Relaxed surfaces of Si11P3Rb (P2/m)

Miller indices refer to the conventional cell with roughly a = 9.4 Å, b = 3.7 Å, c = 19.3 Å, beta = 101.2°. A slab's termination, or an adsorbate's site, needn't be the most stable one. Unless it was free, the lattice is the bulk crystal's, which may come from another functional.

A (31-3) slab (30 P, 10 Rb and 110 Si atoms), relaxed in r2SCAN+rVV10 with the first 54 atoms held:
150
Lattice="14.487 0 0 3.313 19.6412 0 0 0 27.2292" pbc="T T F"
Si 5.44 16.292 11.626
Si 10.421 2.358 11.733
Si 1.248 4.784 11.826
Si 10.799 18.607 11.796
Rb 12.019 10.935 11.917
Si 2.681 12.895 11.905
P 14.105 8.191 12.082
P 10.28 14.018 12.108
Si 0.747 0.181 12.161
Si 8.976 5.822 12.204
Si 15.588 16.389 12.204
Si 6.083 2.531 12.297
Si 8.875 17.59 12.605
Si 10.898 0.298 12.74
Si 13.857 3.732 12.698
Si 5.982 14.298 12.698
P 4.677 6.103 12.794
P 15.34 11.929 12.82
Si 12.277 7.226 12.997
Rb 2.939 9.186 12.984
Si 4.159 1.514 13.105
Si 13.71 15.337 13.076
Si 4.537 17.763 13.169
Si 9.517 3.828 13.275
Si 12.288 18.937 13.546
Si 2.765 5.09 13.616
P 7.953 7.359 13.586
P 4.163 13.241 13.644
Si 9.35 15.51 13.614
Si 14.315 1.663 13.683
Si 17.085 16.772 13.954
Si 7.579 2.837 14.061
Si 7.957 19.086 14.124
Si 12.893 5.263 14.154
Rb 9.176 11.414 14.245
Si 14.326 13.374 14.232
P 11.263 8.671 14.409
P 7.438 14.497 14.436
Si 12.391 0.661 14.489
Si 6.134 6.302 14.531
Si 12.745 16.868 14.531
Si 3.241 3.01 14.624
Si 6.033 18.069 14.932
Si 11.015 4.211 15.025
Si 3.14 14.778 15.025
Si 8.056 0.777 15.068
P 1.835 6.582 15.121
P 12.498 12.408 15.147
Si 9.435 7.705 15.324
Rb 14.584 9.665 15.312
Si 1.317 1.993 15.433
Si 10.867 15.816 15.403
Si 16.182 18.242 15.496
Si 6.675 4.308 15.603
P 6.252 12.791 7.795
Si 15.393 17.03 7.93
P 10.049 4.822 8.098
Si 5.828 3.253 8.241
Rb 9.324 8.029 8.241
Si 10.492 0.919 8.342
Si 6.077 14.865 8.411
Si 10.298 16.344 8.398
Si 4.504 19.45 8.445
Si 3.179 17.554 8.747
Si 11.079 14.228 8.75
P 13.615 5.629 8.966
Si 8.186 3.991 9.134
Si 3.909 6.757 9.068
P 9.91 12.427 9.086
Si 5.294 1.228 9.213
Si 12.687 1.703 9.238
Si 14.281 3.428 9.167
Si 14.958 15.219 9.245
Si 8.173 15.764 9.324
Si 13.828 18.295 9.29
Si 4.055 4.398 9.419
Rb 15.031 10.717 9.413
P 13.152 13.836 9.613
Si 6.714 19.377 9.643
P 2.121 7.753 9.713
Si 11.463 5.184 9.801
Si 5.352 12.81 9.791
Si 4.207 15.625 9.779
Si 9.018 1.948 9.915
Si 11.781 17.211 10.127
Si 2.045 3.268 10.215
P 3.591 11.618 10.314
Si 17.168 19.527 10.273
Si 8.729 13.771 10.442
P 7.419 5.617 10.536
Si 14.905 6.632 10.685
Si 16.683 14.826 10.741
Si 7.034 0.985 10.75
Rb 6.025 8.999 10.834
Si 7.376 17.383 10.798
Si 12.315 3.36 10.966
Si 15.2 18.47 11.184
Si 2.644 1.231 11.303
Si 5.524 4.601 11.324
P 10.783 6.857 11.254
Si 12.174 15.144 11.286
P 6.944 12.669 11.432
P 5.172 7.931 15.797
Si 14.429 5.456 15.943
Si 6.591 15.999 15.905
Si 9.472 19.369 15.926
Si 11.402 2.13 16.045
P 15.82 13.743 15.975
Si 14.288 17.24 16.264
Si 4.74 3.217 16.431
Rb 6.091 11.601 16.395
Si 9.919 5.774 16.488
Si 11.698 13.968 16.545
Si 5.081 19.615 16.479
P 4.696 14.983 16.694
Si 3.387 6.829 16.788
P 8.525 8.982 16.915
Si 9.435 1.073 16.956
Si 10.07 17.332 17.014
Si 14.822 3.389 17.103
Si 17.585 18.652 17.314
Si 6.764 7.79 17.438
Si 15.14 15.416 17.428
Si 7.909 4.975 17.45
P 9.995 12.847 17.516
Si 5.402 1.223 17.586
P 13.45 6.764 17.616
Rb 11.571 9.883 17.817
Si 8.061 16.202 17.81
Si 12.774 2.305 17.94
Si 3.943 4.836 17.905
Si 11.645 5.381 17.984
Si 13.916 18.897 17.991
Si 6.821 19.372 18.016
P 2.206 8.173 18.143
Si 3.93 16.609 18.095
Si 12.322 17.172 18.062
Si 8.207 13.843 18.161
P 12.988 14.971 18.263
Si 8.937 3.046 18.482
Si 15.524 6.372 18.479
Si 7.612 1.15 18.784
Si 1.818 4.256 18.831
Si 6.039 5.735 18.818
Si 12.798 0.04 18.887
Rb 2.792 12.571 18.989
Si 6.288 17.346 18.989
P 16.554 15.778 19.131
Si 11.21 3.57 19.3
P 5.864 7.809 19.434

A (31-3) slab (30 P, 10 Rb and 110 Si atoms), relaxed in r2SCAN+rVV10 with the first 54 atoms held:
150
Lattice="14.487 0 0 3.313 19.6412 0 0 0 27.2292" pbc="T T F"
Si 5.44 16.292 11.626
Si 10.421 2.358 11.733
Si 1.248 4.784 11.826
Si 10.799 18.607 11.796
Rb 12.019 10.935 11.917
Si 2.681 12.895 11.905
P 14.105 8.191 12.082
P 10.28 14.018 12.108
Si 0.747 0.181 12.161
Si 8.976 5.822 12.204
Si 15.588 16.389 12.204
Si 6.083 2.531 12.297
Si 8.875 17.59 12.605
Si 10.898 0.298 12.74
Si 13.857 3.732 12.698
Si 5.982 14.298 12.698
P 4.677 6.103 12.794
P 15.34 11.929 12.82
Si 12.277 7.226 12.997
Rb 2.939 9.186 12.984
Si 4.159 1.514 13.105
Si 13.71 15.337 13.076
Si 4.537 17.763 13.169
Si 9.517 3.828 13.275
Si 12.288 18.937 13.546
Si 2.765 5.09 13.616
P 7.953 7.359 13.586
P 4.163 13.241 13.644
Si 9.35 15.51 13.614
Si 14.315 1.663 13.683
Si 17.085 16.772 13.954
Si 7.579 2.837 14.061
Si 7.957 19.086 14.124
Si 12.893 5.263 14.154
Rb 9.176 11.414 14.245
Si 14.326 13.374 14.232
P 11.263 8.671 14.409
P 7.438 14.497 14.436
Si 12.391 0.661 14.489
Si 6.134 6.302 14.531
Si 12.745 16.868 14.531
Si 3.241 3.01 14.624
Si 6.033 18.069 14.932
Si 11.015 4.211 15.025
Si 3.14 14.778 15.025
Si 8.056 0.777 15.068
P 1.835 6.582 15.121
P 12.498 12.408 15.147
Si 9.435 7.705 15.324
Rb 14.584 9.665 15.312
Si 1.317 1.993 15.433
Si 10.867 15.816 15.403
Si 16.182 18.242 15.496
Si 6.675 4.308 15.603
P 6.236 12.771 7.794
Si 15.384 17.03 7.939
P 10.046 4.835 8.101
Rb 9.411 8.087 8.236
Si 5.831 3.248 8.26
Si 10.493 0.917 8.367
Si 6.055 14.846 8.429
Si 10.284 16.343 8.387
Si 4.498 19.471 8.435
Si 3.173 17.571 8.74
Si 11.074 14.231 8.752
P 13.611 5.631 8.969
Si 8.188 4 9.137
Si 3.904 6.752 9.073
P 9.917 12.424 9.094
Si 5.289 1.213 9.211
Si 12.69 1.704 9.239
Si 14.279 3.43 9.163
Si 14.955 15.217 9.256
Si 8.156 15.747 9.323
Si 13.821 18.291 9.29
Si 4.057 4.389 9.425
Rb 15.046 10.733 9.417
P 13.148 13.837 9.617
Si 6.706 19.368 9.64
P 2.115 7.745 9.706
Si 11.461 5.187 9.805
Si 5.374 12.788 9.8
Si 4.195 15.654 9.773
Si 9.012 1.953 9.918
Si 11.768 17.205 10.123
Si 2.042 3.265 10.216
P 3.605 11.606 10.336
Si 17.167 19.528 10.274
Si 8.729 13.767 10.448
P 7.417 5.622 10.536
Si 7.031 0.984 10.749
Si 14.899 6.631 10.687
Si 16.688 14.827 10.741
Rb 6.041 9.008 10.831
Si 7.379 17.375 10.798
Si 12.315 3.36 10.966
Si 15.198 18.471 11.183
Si 2.646 1.227 11.302
Si 5.527 4.602 11.328
P 10.782 6.859 11.255
Si 12.173 15.146 11.288
P 6.957 12.662 11.449
P 5.159 7.938 15.78
Si 14.43 5.454 15.942
Si 6.589 15.998 15.901
Si 9.47 19.373 15.927
Si 11.404 2.129 16.047
P 15.821 13.741 15.974
Si 14.288 17.24 16.264
Si 4.737 3.225 16.431
Rb 6.075 11.592 16.398
Si 9.915 5.773 16.488
Si 11.704 13.969 16.542
Si 5.085 19.616 16.48
P 4.699 14.978 16.693
Si 3.387 6.833 16.781
P 8.511 8.994 16.894
Si 9.435 1.072 16.955
Si 10.074 17.335 17.013
Si 14.835 3.395 17.106
Si 17.591 18.647 17.311
Si 6.742 7.812 17.43
Si 15.142 15.413 17.424
Si 7.921 4.946 17.457
P 10.001 12.855 17.523
Si 5.41 1.232 17.589
P 13.455 6.763 17.612
Rb 11.557 9.867 17.812
Si 8.059 16.211 17.804
Si 12.782 2.309 17.94
Si 3.96 4.853 17.906
Si 11.648 5.383 17.974
Si 13.912 18.896 17.99
Si 6.827 19.387 18.018
P 2.198 8.176 18.135
Si 3.927 16.6 18.092
Si 12.323 17.17 18.067
Si 8.211 13.848 18.156
P 12.992 14.969 18.261
Si 8.942 3.029 18.489
Si 15.529 6.369 18.477
Si 7.618 1.129 18.794
Si 1.832 4.257 18.842
Si 6.061 5.754 18.801
Si 12.797 0.042 18.862
Rb 2.705 12.513 18.993
Si 6.285 17.352 18.969
P 16.557 15.765 19.128
Si 11.219 3.57 19.29
P 5.88 7.829 19.436
